Relaxed structures from a DFT study of these cases:
- an O vacancy with added 2 H near the interface of monoclinic HfO2(001) on amorphous SiO2
- an O vacancy near the interface of monoclinic HfO2(001) on amorphous SiO2

They can include metastable forms and reference structures, such as a clean host or a free molecule. Learned potentials proposed many of the starting structures, and made any amorphous part.

A periodic cell (H2Hf50O177Si39, charge +2), relaxed in r2SCAN:
268
Lattice="11.4649 0 0 0.1224 11.5557 0 0 0 26.6217" pbc="T T T"
O 0.525 4.09 0.032
O 10.472 1.855 0.085
O 2.876 8.65 0.084
O 7.924 8.854 0.113
O 3.43 11.328 0.087
O 1.17 6.743 0.19
O 6.115 4.164 0.304
O 2.767 2.3 0.508
O 9.64 5.303 0.54
O 0.583 9.321 0.496
O 7.436 0.27 0.617
Hf 5.667 11.409 0.649
O 5.457 7.007 0.772
Hf 3.541 6.784 0.915
Hf 9.987 9.033 0.947
Hf 0.765 2.247 1.192
Hf 7.733 4.514 1.22
Hf 9.111 0.808 1.375
Hf 4.693 3.194 1.364
Hf 0.125 5.592 1.549
Hf 2.395 10.11 1.53
O 3.582 4.905 1.747
Hf 6.816 8.009 1.67
O 1.173 0.326 1.77
O 8.285 2.712 1.806
O 5.835 9.741 1.891
O 10.63 7.37 1.993
O 5.459 1.47 2.374
O 10.116 10.716 2.395
O 0.898 3.788 2.527
O 7.741 6.181 2.466
O 3.281 8.371 2.565
O 10.797 1.768 2.729
O 8.609 8.69 2.715
O 6.282 4.053 2.831
O 1.659 6.291 2.809
O 3.835 10.982 2.789
O 3.521 2.862 3.233
O 10.319 5.129 3.228
O 8.126 0.58 3.277
O 1.227 9.748 3.263
O 5.892 7.596 3.52
Hf 0.197 0.016 3.627
Hf 7.119 2.307 3.663
Hf 2.597 4.627 3.664
Hf 9.495 6.979 3.667
Hf 4.824 9.363 3.734
Hf 3.966 1.068 4.018
Hf 10.835 3.364 4.127
Hf 1.758 7.949 4.09
Hf 8.659 10.33 4.067
Hf 6.305 5.7 4.168
O 1.924 0.798 4.41
O 8.828 3.054 4.517
O 4.302 5.412 4.476
O 6.648 10.046 4.461
O 11.216 7.576 4.558
O 5.854 1.329 5.049
O 10.537 10.554 5.044
O 1.273 3.644 5.092
O 8.211 5.953 5.125
O 3.63 8.25 5.157
O 11.125 1.473 5.331
O 6.578 3.806 5.409
O 2.019 6.082 5.394
O 8.944 8.41 5.354
O 4.367 10.727 5.362
O 3.579 2.07 5.918
O 1.362 8.982 5.919
O 8.271 11.309 5.929
O 10.461 4.402 5.959
O 5.948 6.592 6.116
Hf 1.571 1.736 6.255
Hf 8.462 4.048 6.343
Hf 3.866 6.376 6.324
Hf 10.862 8.649 6.313
Hf 6.279 10.97 6.285
Hf 9.899 0.416 6.698
Hf 5.301 2.767 6.713
Hf 0.728 5.078 6.748
Hf 7.765 7.392 6.706
Hf 3.097 9.665 6.731
O 2.124 11.45 7.038
O 8.961 2.232 7.144
O 6.702 9.109 7.12
O 4.353 4.576 7.16
O 11.293 6.875 7.233
O 6.184 1.062 7.677
O 1.631 3.377 7.696
O 10.877 10.278 7.651
O 8.547 5.693 7.814
O 4.013 7.951 7.777
H 5.861 6.533 7.95
O 0.088 1.302 7.951
O 7.025 3.614 8.023
O 2.398 5.952 8.018
O 9.315 8.191 8.026
O 4.773 10.533 7.956
O 8.811 0.062 8.529
O 2.022 9.309 8.521
O 4.273 2.481 8.565
O 11.135 4.706 8.628
O 6.452 6.899 8.641
Hf 7.902 1.836 8.907
Hf 3.173 4.201 8.89
Hf 1.082 11.126 8.876
Hf 5.619 8.891 8.955
Hf 10.268 6.532 9.066
Hf 4.692 0.635 9.3
Hf 0.104 2.882 9.386
Hf 9.389 9.815 9.36
Hf 7.272 5.115 9.492
Hf 2.506 7.574 9.455
O 2.703 0.278 9.666
O 7.383 9.46 9.724
O 9.598 2.443 9.897
O 5.143 4.766 9.882
O 0.566 7.076 9.927
H 5.26 3.854 10.186
O 11.269 10.115 10.202
O 6.597 0.807 10.29
O 1.982 3.17 10.29
O 4.458 7.706 10.415
O 0.441 0.981 10.545
O 9.012 5.38 10.469
O 5.119 10.235 10.528
O 7.299 3.288 10.58
O 2.913 5.556 10.619
O 9.719 7.909 10.715
O 4.327 1.656 11.07
O 2.132 8.829 11.128
O 8.966 10.894 11.151
O 11.246 3.83 11.301
Hf 2.297 1.219 11.532
Hf 7.066 10.395 11.623
Hf 9.224 3.567 11.688
Hf 4.67 5.987 11.712
Hf 0.135 8.222 11.72
Hf 10.759 11.494 11.846
Hf 6.153 2.097 11.883
Hf 3.858 9.478 11.946
Hf 1.554 4.576 12.044
O 7.438 8.636 12.315
O 3.059 11.166 12.348
Hf 8.462 6.992 12.416
O 5.04 3.848 12.478
O 1.499 6.829 12.555
O 11.005 9.79 12.712
O 9.66 1.625 12.816
O 2.564 2.891 12.833
O 7.261 0.587 12.925
O 4.017 7.677 13.019
O 0.723 0.636 13.121
O 7.625 2.998 13.1
O 5.478 10.49 13.104
O 9.377 4.886 13.158
O 10.524 7.013 13.154
O 3.316 5.374 13.305
Si 4.021 3.101 13.547
O 4.807 1.575 13.602
Si 2.711 6.859 13.63
Si 8.285 1.635 13.709
O 0.513 4.748 13.684
Si 10.624 5.549 13.986
Si 5.051 0.024 14.277
O 1.617 9.817 14.256
O 8.127 6.936 14.365
Si 0.863 11.295 14.466
O 10.803 11.054 15.015
O 3.9 3.478 15.062
O 2.274 7.399 15.081
O 3.935 10.998 15.083
O 8.243 1.622 15.322
O 6.15 0.242 15.417
Si 1.592 8.805 15.549
O 8.95 9.162 15.503
O 10.454 5.401 15.578
O 1.553 0.421 15.704
Si 8.257 7.7 15.776
O 11.5 8.668 15.927
Si 10.338 9.819 15.985
Si 6.907 1.376 16.28
Si 2.918 11.12 16.327
O 6.032 2.745 16.416
O 6.789 7.854 16.401
Si 4.632 3.582 16.495
O 4.791 5.166 16.738
O 2.427 9.602 16.695
O 9.097 6.971 16.978
Si 10.304 5.905 17.115
O 3.572 2.972 17.534
O 10.218 10.388 17.47
O 3.455 0.326 17.567
O 0.217 6.609 17.583
O 7.199 0.787 17.747
O 4.601 7.709 17.651
Si 6.112 8.315 17.785
Si 4.243 6.143 17.922
O 6.353 9.901 17.862
O 2.667 5.976 18.132
O 10.038 4.755 18.259
Si 3.115 1.691 18.394
O 1.538 1.699 18.701
Si 7.048 11.066 18.748
Si 1.262 6.388 18.795
Si 10.088 10.602 19.059
O 5.049 5.637 19.226
O 6.699 7.689 19.174
O 8.494 10.682 19.387
O 10.766 0.387 19.451
O 1.425 7.745 19.638
O 4.021 1.72 19.71
Si 10.748 4.414 19.717
O 0.692 5.215 19.747
O 10.802 9.377 19.848
Si 0.41 1.486 19.853
O 5.955 11.339 19.902
O 11.05 2.858 19.969
Si 6.192 6.424 20.047
O 7.439 5.46 20.341
Si 0.772 8.944 20.476
O 1.845 10.169 20.459
Si 4.85 0.772 20.715
O 9.844 4.87 20.983
O 1.202 1.038 21.219
O 5.89 1.695 21.525
O 5.489 6.812 21.468
O 3.696 0.014 21.599
Si 8.366 5.013 21.587
Si 2.211 11.272 21.604
O 5.243 4.179 21.965
O 0.553 8.511 22.029
O 7.777 3.594 22.174
Si 6.275 2.996 22.373
Si 5.043 5.685 22.539
O 8.313 6.18 22.739
O 1.708 10.636 23.037
O 3.547 5.812 23.075
Si 0.745 9.349 23.394
O 6.06 2.488 23.911
O 5.987 5.809 23.854
Si 7.375 6.583 24.01
O 10.772 9.808 23.962
O 10.109 0.705 24.315
O 1.69 4.717 24.346
O 7.096 8.149 24.27
O 11.235 2.989 24.391
Si 3.212 5.179 24.533
O 8.265 10.408 24.493
O 3.52 1.425 24.577
O 1.336 8.407 24.576
O 10.675 5.498 24.753
Si 9.794 10.768 24.787
Si 4.796 2.432 24.887
O 4.109 3.883 24.943
Si 0.317 4.368 25.038
Si 11.074 1.62 25.181
Si 7.26 9.407 25.283
O 8.103 6.013 25.36
O 1.107 1.082 25.675
O 3.458 6.23 25.686
O 5.927 10.194 25.712
Si 9.66 6.21 25.778
Si 2.745 1.097 25.961
O 10.117 7.722 26.005
Si 1.377 8.227 26.17
O 5.197 1.825 26.366
O 9.956 10.782 26.415

A periodic cell (H2Hf50O177Si39, charge +2), relaxed in r2SCAN:
268
Lattice="11.4649 0 0 0.1224 11.5557 0 0 0 26.6217" pbc="T T T"
O 0.526 4.095 0.032
O 10.474 1.857 0.085
O 2.876 8.658 0.075
O 7.927 8.856 0.102
O 3.431 11.335 0.08
O 1.177 6.745 0.199
O 6.12 4.172 0.302
O 2.768 2.309 0.501
O 9.639 5.309 0.535
O 0.582 9.325 0.496
O 7.438 0.274 0.613
Hf 5.669 11.414 0.641
O 5.466 7.016 0.744
Hf 3.55 6.793 0.903
Hf 9.986 9.037 0.946
Hf 0.765 2.255 1.194
Hf 7.735 4.518 1.221
Hf 9.113 0.812 1.375
Hf 4.694 3.201 1.362
Hf 2.394 10.117 1.524
Hf 0.123 5.598 1.553
O 3.589 4.921 1.746
Hf 6.816 8.013 1.66
O 1.175 0.334 1.768
O 8.288 2.716 1.805
O 5.833 9.745 1.879
O 10.628 7.376 1.994
O 5.458 1.477 2.368
O 10.117 10.72 2.392
O 0.896 3.794 2.529
O 7.74 6.187 2.465
O 3.276 8.375 2.553
O 10.799 1.775 2.731
O 8.606 8.695 2.709
O 6.283 4.056 2.829
O 1.65 6.293 2.817
O 3.834 10.989 2.779
O 3.512 2.869 3.217
O 10.315 5.136 3.229
O 8.127 0.586 3.273
O 1.229 9.757 3.259
O 5.878 7.598 3.497
Hf 0.203 0.027 3.628
Hf 7.127 2.316 3.662
Hf 2.596 4.636 3.664
Hf 9.49 6.986 3.67
Hf 4.822 9.37 3.721
Hf 3.963 1.079 4.008
Hf 10.836 3.374 4.134
Hf 1.752 7.957 4.085
Hf 8.662 10.333 4.061
Hf 6.304 5.709 4.163
O 1.926 0.809 4.412
O 6.647 10.054 4.447
O 8.831 3.066 4.517
O 4.302 5.404 4.48
O 11.211 7.584 4.557
O 5.854 1.338 5.04
O 10.537 10.564 5.039
O 1.279 3.656 5.099
O 8.21 5.955 5.128
O 3.623 8.262 5.143
O 11.132 1.485 5.333
O 4.364 10.739 5.346
O 6.584 3.817 5.412
O 2.022 6.093 5.399
O 8.933 8.412 5.356
O 3.583 2.096 5.901
O 1.353 8.996 5.91
O 8.274 11.322 5.918
O 10.469 4.408 5.969
O 5.94 6.627 6.078
Hf 1.58 1.77 6.262
Hf 3.873 6.386 6.318
Hf 10.85 8.644 6.312
Hf 6.28 10.993 6.262
Hf 8.466 4.067 6.351
Hf 9.905 0.423 6.685
Hf 5.304 2.776 6.71
Hf 7.731 7.383 6.713
Hf 3.086 9.684 6.707
Hf 0.746 5.084 6.771
O 2.136 11.479 7.043
O 8.962 2.24 7.133
O 6.696 9.138 7.109
O 4.398 4.603 7.181
O 11.283 6.88 7.238
O 10.879 10.284 7.644
O 6.192 1.071 7.665
O 1.645 3.394 7.722
O 8.509 5.692 7.828
O 4.013 7.978 7.759
O 0.093 1.319 7.946
O 4.758 10.573 7.936
O 7.014 3.602 8.034
O 2.422 5.96 8.015
O 9.299 8.199 8.021
H 5.716 6.57 8.176
O 8.82 0.068 8.52
O 4.258 2.469 8.545
O 2.004 9.335 8.494
O 11.116 4.725 8.634
O 6.466 6.954 8.658
Hf 7.928 1.844 8.891
Hf 5.611 8.947 8.919
Hf 1.077 11.149 8.863
Hf 3.31 4.251 8.963
Hf 10.207 6.53 9.059
Hf 4.691 0.654 9.283
Hf 9.387 9.82 9.345
Hf 0.157 2.918 9.369
Hf 2.446 7.595 9.415
Hf 7.133 5.069 9.534
O 2.709 0.269 9.699
O 7.377 9.474 9.709
O 9.633 2.463 9.872
O 5.107 4.91 9.93
O 0.52 7.123 9.899
O 11.256 10.148 10.194
O 6.603 0.782 10.252
O 2.028 3.195 10.32
O 4.421 7.796 10.379
O 0.444 1.009 10.538
O 8.928 5.413 10.514
O 5.119 10.273 10.518
O 7.334 3.24 10.592
O 2.828 5.643 10.591
O 9.695 7.921 10.709
O 4.341 1.695 11.096
O 2.091 8.873 11.104
O 8.954 10.89 11.147
O 11.267 3.881 11.281
Hf 2.284 1.241 11.52
Hf 4.661 6.141 11.554
Hf 7.066 10.355 11.611
Hf 9.258 3.577 11.656
Hf 0.112 8.231 11.711
Hf 6.178 2.034 11.81
Hf 10.746 11.504 11.825
Hf 3.805 9.544 11.912
Hf 1.594 4.615 12.037
O 7.419 8.586 12.277
Hf 8.449 6.945 12.382
O 3.079 11.237 12.414
O 1.491 6.868 12.556
O 10.989 9.807 12.707
O 9.632 1.649 12.798
O 2.618 2.899 12.837
O 5.151 3.777 12.768
O 7.258 0.585 12.9
O 3.998 7.799 12.997
O 0.705 0.641 13.105
O 7.565 3.008 13.113
O 10.51 6.98 13.119
O 5.498 10.439 13.094
O 9.398 4.828 13.185
O 3.384 5.452 13.197
H 5.922 4.091 13.289
Si 2.742 6.91 13.586
O 4.774 1.46 13.677
Si 8.261 1.65 13.697
Si 3.984 2.913 13.686
O 0.551 4.757 13.678
Si 10.644 5.534 13.977
O 1.626 9.795 14.233
O 8.128 6.911 14.346
Si 5.194 11.461 14.312
Si 0.886 11.28 14.439
O 10.847 11.043 15.043
O 3.811 3.436 15.141
O 2.308 7.387 15.066
O 4 10.825 15.144
O 8.229 1.616 15.312
O 6.194 0.166 15.419
Si 1.585 8.775 15.523
O 8.953 9.153 15.48
O 1.643 0.421 15.626
O 10.488 5.402 15.573
Si 8.26 7.686 15.749
O 11.486 8.61 15.861
Si 10.352 9.785 15.968
Si 6.906 1.331 16.277
Si 2.93 11.068 16.324
O 5.995 2.688 16.384
O 6.793 7.853 16.379
Si 4.612 3.543 16.549
O 4.8 5.128 16.749
O 2.352 9.588 16.709
O 9.094 6.956 16.957
Si 10.31 5.901 17.108
O 10.247 10.321 17.467
O 3.462 0.3 17.553
O 3.579 2.952 17.612
O 0.206 6.621 17.602
O 4.603 7.688 17.625
O 7.193 0.769 17.754
Si 6.113 8.299 17.765
Si 4.239 6.128 17.915
O 6.336 9.888 17.86
O 2.662 5.963 18.11
O 10.045 4.738 18.241
Si 3.106 1.639 18.415
O 1.525 1.641 18.69
Si 1.264 6.37 18.796
Si 7.047 11.039 18.751
Si 10.096 10.555 19.052
O 5.037 5.631 19.226
O 6.699 7.67 19.152
O 8.498 10.638 19.364
O 10.756 0.349 19.451
O 3.998 1.651 19.735
Si 10.75 4.388 19.7
O 0.699 5.18 19.731
O 1.442 7.71 19.661
Si 0.401 1.449 19.851
O 10.81 9.339 19.852
O 5.971 11.311 19.922
O 11.048 2.828 19.951
Si 6.193 6.412 20.038
O 7.438 5.445 20.324
Si 0.78 8.913 20.486
O 1.85 10.141 20.466
Si 4.854 0.73 20.739
O 9.844 4.848 20.963
O 1.204 1.011 21.213
O 5.883 1.68 21.53
O 5.497 6.807 21.459
Si 8.367 4.999 21.571
Si 2.213 11.245 21.613
O 3.825 11.526 21.626
O 5.247 4.174 21.959
O 0.551 8.49 22.039
O 7.778 3.581 22.158
Si 6.275 2.988 22.37
Si 5.048 5.681 22.533
O 8.315 6.171 22.72
O 1.701 10.62 23.043
O 3.55 5.809 23.066
Si 0.736 9.335 23.401
O 5.994 5.811 23.845
O 6.064 2.488 23.909
Si 7.383 6.585 23.995
O 10.763 9.802 23.958
O 10.115 0.705 24.311
O 1.694 4.709 24.341
O 7.106 8.152 24.254
O 11.231 2.994 24.392
Si 3.214 5.181 24.526
O 8.263 10.416 24.487
O 3.521 1.434 24.573
O 1.325 8.395 24.58
O 10.685 5.505 24.75
Si 9.793 10.771 24.784
Si 4.799 2.438 24.885
O 4.118 3.891 24.938
Si 0.321 4.37 25.038
Si 11.075 1.622 25.181
O 8.113 6.018 25.342
Si 7.262 9.409 25.274
O 1.109 1.085 25.669
O 3.454 6.238 25.673
O 5.928 10.196 25.704
Si 9.666 6.215 25.774
Si 2.745 1.104 25.957
O 10.123 7.725 26.005
Si 1.375 8.227 26.174
O 5.2 1.832 26.363
O 9.956 10.784 26.411

A periodic cell (H2Hf50O177Si39, charge +1, net moment 1 μB), relaxed in r2SCAN:
268
Lattice="11.4649 0 0 0.1224 11.5557 0 0 0 26.6217" pbc="T T T"
O 0.532 4.072 0.043
O 10.491 1.827 0.093
O 2.879 8.635 0.081
O 7.938 8.841 0.112
O 3.447 11.312 0.086
O 1.17 6.725 0.197
O 6.134 4.156 0.291
O 2.776 2.287 0.504
O 9.654 5.287 0.542
O 0.588 9.305 0.5
O 7.45 0.251 0.611
O 5.461 7.01 0.746
Hf 5.677 11.399 0.675
Hf 3.551 6.777 0.939
Hf 9.995 9.014 0.967
Hf 0.778 2.23 1.21
Hf 7.746 4.493 1.222
Hf 9.12 0.787 1.39
Hf 4.716 3.186 1.376
Hf 2.404 10.092 1.539
Hf 0.135 5.579 1.575
O 3.606 4.896 1.749
Hf 6.823 7.989 1.671
O 1.189 0.309 1.771
O 8.301 2.689 1.798
O 5.854 9.73 1.891
O 10.634 7.353 2
O 5.471 1.446 2.363
O 10.127 10.691 2.394
O 0.913 3.769 2.538
O 7.748 6.163 2.455
O 3.289 8.353 2.563
O 10.812 1.746 2.735
O 8.614 8.669 2.721
O 6.291 4.024 2.811
O 1.675 6.272 2.821
O 3.851 10.963 2.779
O 3.538 2.848 3.228
O 10.333 5.116 3.236
O 8.135 0.557 3.276
O 1.242 9.731 3.265
O 5.884 7.578 3.49
Hf 0.336 11.554 3.642
Hf 7.137 2.294 3.672
Hf 2.621 4.617 3.688
Hf 9.497 6.968 3.699
Hf 4.834 9.349 3.742
Hf 3.972 1.051 4.023
Hf 10.859 3.351 4.143
Hf 1.774 7.932 4.119
Hf 8.666 10.304 4.086
Hf 6.317 5.687 4.159
O 1.935 0.781 4.411
O 8.853 3.034 4.501
O 4.32 5.39 4.475
O 6.656 10.023 4.462
O 11.229 7.558 4.562
O 5.864 1.314 5.037
O 10.548 10.545 5.045
O 1.31 3.631 5.1
O 8.22 5.925 5.111
O 3.647 8.244 5.163
O 11.148 1.464 5.337
O 6.593 3.784 5.374
O 2.061 6.074 5.416
O 8.949 8.386 5.37
O 4.373 10.719 5.353
O 3.591 2.043 5.906
O 1.364 8.978 5.919
O 8.282 11.309 5.923
O 10.499 4.379 5.958
O 5.957 6.6 6.046
Hf 1.593 1.733 6.279
Hf 8.478 4.053 6.329
Hf 10.853 8.627 6.324
Hf 6.281 10.961 6.29
Hf 3.929 6.356 6.369
Hf 9.91 0.415 6.697
Hf 5.314 2.754 6.707
Hf 3.108 9.646 6.745
Hf 0.779 5.054 6.768
Hf 7.702 7.344 6.772
O 8.985 2.235 7.135
O 4.361 4.536 7.143
O 6.738 9.137 7.124
O 2.145 11.443 7.053
O 11.318 6.855 7.227
O 10.88 10.28 7.648
O 6.204 1.043 7.668
O 1.645 3.355 7.718
O 8.594 5.651 7.763
O 4.011 7.948 7.783
O 4.782 10.514 7.939
O 0.102 1.286 7.956
O 7.005 3.597 7.966
O 2.435 5.925 8.042
O 9.355 8.199 8.031
O 8.806 0.07 8.521
O 4.268 2.435 8.543
O 2.008 9.289 8.517
O 11.142 4.708 8.624
O 6.663 7.035 8.658
Hf 7.904 1.874 8.872
Hf 5.663 8.801 8.94
Hf 1.093 11.104 8.873
Hf 3.319 4.226 8.987
Hf 10.245 6.515 9.019
Hf 4.686 0.605 9.272
Hf 9.384 9.836 9.339
Hf 0.173 2.894 9.365
Hf 7.062 5.211 9.397
Hf 2.498 7.531 9.466
O 2.707 0.24 9.69
O 7.403 9.485 9.793
O 9.64 2.439 9.863
O 5.093 4.901 9.851
O 0.504 7.133 9.927
O 11.245 10.12 10.21
O 6.592 0.807 10.27
O 2.023 3.176 10.321
O 4.444 7.742 10.42
O 7.353 3.272 10.512
O 8.918 5.455 10.465
O 5.134 10.242 10.515
O 0.465 0.989 10.551
O 2.803 5.621 10.634
O 9.648 7.923 10.736
O 4.329 1.63 11.069
O 2.096 8.859 11.119
O 8.964 10.942 11.152
O 11.24 3.886 11.255
Hf 2.322 1.216 11.537
Hf 7.03 10.566 11.525
Hf 9.228 3.578 11.574
Hf 4.831 5.961 11.635
Hf 0.122 8.262 11.724
Hf 6.127 2.239 11.791
Hf 10.76 11.534 11.828
Hf 3.828 9.472 11.906
Hf 1.58 4.607 12.034
Hf 8.494 6.836 12.127
O 3.082 11.178 12.4
O 5.018 3.868 12.499
O 7.523 8.715 12.457
O 1.437 6.896 12.605
O 11.006 9.841 12.723
O 9.644 1.676 12.783
O 7.217 0.696 12.864
O 2.547 2.893 12.853
O 0.703 0.647 13.14
O 7.624 3.096 13.053
O 9.29 5.01 13.051
O 3.969 7.786 13.057
O 5.537 10.482 13.094
O 10.422 7.1 13.217
O 3.267 5.396 13.297
H 7.038 8.65 13.291
O 4.796 1.6 13.608
Si 8.255 1.722 13.647
Si 4.002 3.115 13.554
O 0.429 4.777 13.642
Si 2.715 6.891 13.608
Si 10.564 5.594 13.934
Si 5.061 0.049 14.231
O 1.608 9.808 14.272
H 7.183 6.331 14.494
O 7.981 6.89 14.471
Si 0.86 11.285 14.463
O 3.885 3.506 15.072
O 2.293 7.387 15.102
O 3.97 11.006 15.074
O 10.814 11.037 15.068
O 8.225 1.685 15.268
O 6.171 0.249 15.38
O 10.311 5.374 15.526
O 9.013 9.062 15.462
Si 1.635 8.796 15.558
O 1.566 0.418 15.694
Si 8.285 7.693 15.91
O 11.551 8.659 16
Si 10.373 9.781 15.998
Si 6.908 1.396 16.234
Si 2.944 11.132 16.303
O 6.024 2.758 16.409
Si 4.627 3.598 16.49
O 6.813 7.86 16.493
O 2.475 9.613 16.693
O 4.82 5.183 16.751
Si 10.305 5.814 17.087
O 9.118 6.929 17.063
O 3.465 0.357 17.549
O 3.574 3.007 17.548
O 0.25 6.474 17.499
O 10.113 10.298 17.483
O 7.218 0.805 17.704
O 4.596 7.723 17.674
Si 4.255 6.148 17.935
Si 6.086 8.353 17.851
O 6.342 9.934 17.863
O 10.031 4.678 18.239
O 2.686 5.965 18.16
Si 3.106 1.712 18.38
O 1.524 1.718 18.674
Si 7.039 11.117 18.732
Si 1.248 6.34 18.764
Si 10.052 10.591 19.063
O 5.066 5.658 19.24
O 6.668 7.749 19.244
O 10.772 0.369 19.375
O 8.466 10.727 19.409
O 1.324 7.718 19.581
O 3.977 1.744 19.72
Si 10.734 4.372 19.711
O 0.679 5.172 19.724
Si 0.405 1.461 19.824
O 10.753 9.384 19.888
O 5.933 11.393 19.867
O 11.03 2.82 19.986
Si 6.184 6.45 20.088
O 7.443 5.495 20.348
O 1.83 10.116 20.437
Si 0.733 8.912 20.472
Si 4.818 0.791 20.708
O 9.832 4.857 20.964
O 1.187 0.988 21.181
O 5.851 1.704 21.533
O 5.474 6.822 21.502
Si 8.361 5.013 21.59
Si 2.198 11.225 21.579
O 3.802 11.539 21.565
O 5.239 4.191 21.971
O 0.55 8.465 22.023
O 7.766 3.588 22.149
Si 6.262 3 22.381
Si 5.038 5.686 22.573
O 8.318 6.17 22.746
O 1.703 10.594 23.01
O 3.541 5.814 23.097
Si 0.738 9.311 23.392
O 6.069 2.489 23.914
O 6 5.799 23.869
O 10.765 9.784 23.936
Si 7.386 6.579 24.029
O 10.129 0.679 24.315
O 1.689 4.689 24.348
O 7.103 8.144 24.273
O 11.238 2.967 24.404
O 8.272 10.396 24.49
O 3.536 1.413 24.579
Si 3.204 5.166 24.553
O 1.332 8.385 24.579
O 10.681 5.477 24.755
Si 9.803 10.746 24.789
Si 4.806 2.424 24.899
O 4.117 3.874 24.93
Si 0.319 4.345 25.055
Si 11.09 1.592 25.193
Si 7.267 9.403 25.296
O 8.12 6.004 25.364
O 1.125 1.05 25.66
O 3.448 6.214 25.701
O 5.934 10.188 25.716
Si 9.678 6.198 25.79
Si 2.758 1.08 25.967
O 10.132 7.711 26.002
Si 1.379 8.207 26.18
O 5.212 1.82 26.37
O 9.972 10.754 26.409
